Relaxed structures: Al0.3125Ga0.6875As0.9375Sb0.0625/GaAs0.875Sb0.125 on InP(001)

Each layer is strained to the substrate's lattice, and an alloy is one quasirandom cell.

A superlattice of the two layers (Al9As43Ga39Sb5), relaxed in r2SCAN:
96
Lattice="8.3226 0 0 0 8.3226 0 0 0 33.1333" pbc="T T T"
Ga -0.001 4.141 0.646
Al 0.022 0.015 0.69
Al 4.14 0.003 0.706
Al 4.16 4.16 0.667
As 6.257 0.014 2.02
As 2.065 4.146 2.022
As 6.257 4.151 2.016
As 2.066 0.017 2.063
Ga 2.073 2.089 3.441
Ga 6.25 2.083 3.423
Al 1.974 6.235 3.355
Ga 6.331 6.242 3.362
As 4.165 2.084 4.806
As 8.32 2.084 4.808
Sb 4.16 6.236 4.805
As 8.32 6.239 4.811
Ga 8.32 0.009 6.182
Ga 4.167 0.089 6.248
Ga 8.318 4.152 6.187
Ga 4.168 4.07 6.254
As 2.069 0.019 7.576
As 6.256 0.016 7.583
As 2.069 4.142 7.576
As 6.255 4.144 7.583
Ga 6.258 2.084 8.944
Ga 2.081 6.24 8.924
Al 6.241 6.238 8.924
Ga 2.066 2.082 8.953
As 4.168 2.083 10.305
As 8.318 2.079 10.299
As 4.167 6.238 10.297
As 8.318 6.238 10.289
Al 8.315 0.011 11.634
Ga -0.001 4.143 11.644
Al 4.162 4.161 11.664
Al 4.169 8.321 11.651
As 2.066 0.017 12.962
As 6.257 0.012 13.01
As 2.067 4.146 13.012
As 6.258 4.151 13.02
Al 1.98 6.267 14.298
Ga 2.073 2.057 14.382
Ga 6.251 2.08 14.418
Ga 6.333 6.243 14.361
As 0.021 2.065 15.778
As 4.14 2.058 15.774
As 0.025 6.263 15.778
Sb 4.141 6.255 15.779
Ga 0.088 4.159 17.115
Ga 0.008 0.009 17.195
Ga 4.06 4.062 17.185
Ga 4.157 0.086 17.262
As 2.07 0.018 18.604
As 6.255 0.024 18.602
As 2.061 4.144 18.601
Sb 6.25 4.147 18.591
Ga 2.064 2.076 19.987
Ga 2.08 6.248 19.965
Ga 6.241 6.334 20.025
Ga 6.258 1.998 20.058
As 0.014 2.066 21.373
As 4.149 2.066 21.372
As 0.01 6.259 21.366
As 4.15 6.26 21.368
Ga 0.014 0.014 22.728
Ga 4.146 0 22.749
Ga 0.001 4.148 22.709
Ga 4.162 4.163 22.728
As 2.064 0.014 24.087
As 6.258 0.011 24.089
As 2.066 4.15 24.086
As 6.259 4.15 24.087
Ga 6.335 6.241 25.428
Ga 1.997 6.258 25.403
Ga 2.074 2.066 25.472
Ga 6.248 2.081 25.489
As 0.015 2.07 26.857
As 4.144 2.062 26.856
As 0.021 6.256 26.858
Sb 4.15 6.251 26.863
Ga 0.086 4.158 28.199
Ga 0.007 0.009 28.268
Ga 4.158 0.087 28.341
Ga 4.062 4.062 28.271
As 2.068 0.017 29.679
As 6.257 0.021 29.681
As 2.061 4.145 29.683
Sb 6.251 4.15 29.68
Ga 2.08 6.249 31.047
Ga 6.257 1.995 31.139
Ga 2.066 2.074 31.065
Ga 6.24 6.336 31.117
As 0.017 2.057 32.457
As 4.146 2.062 32.463
As 0.016 6.262 32.457
As 4.143 6.263 32.464
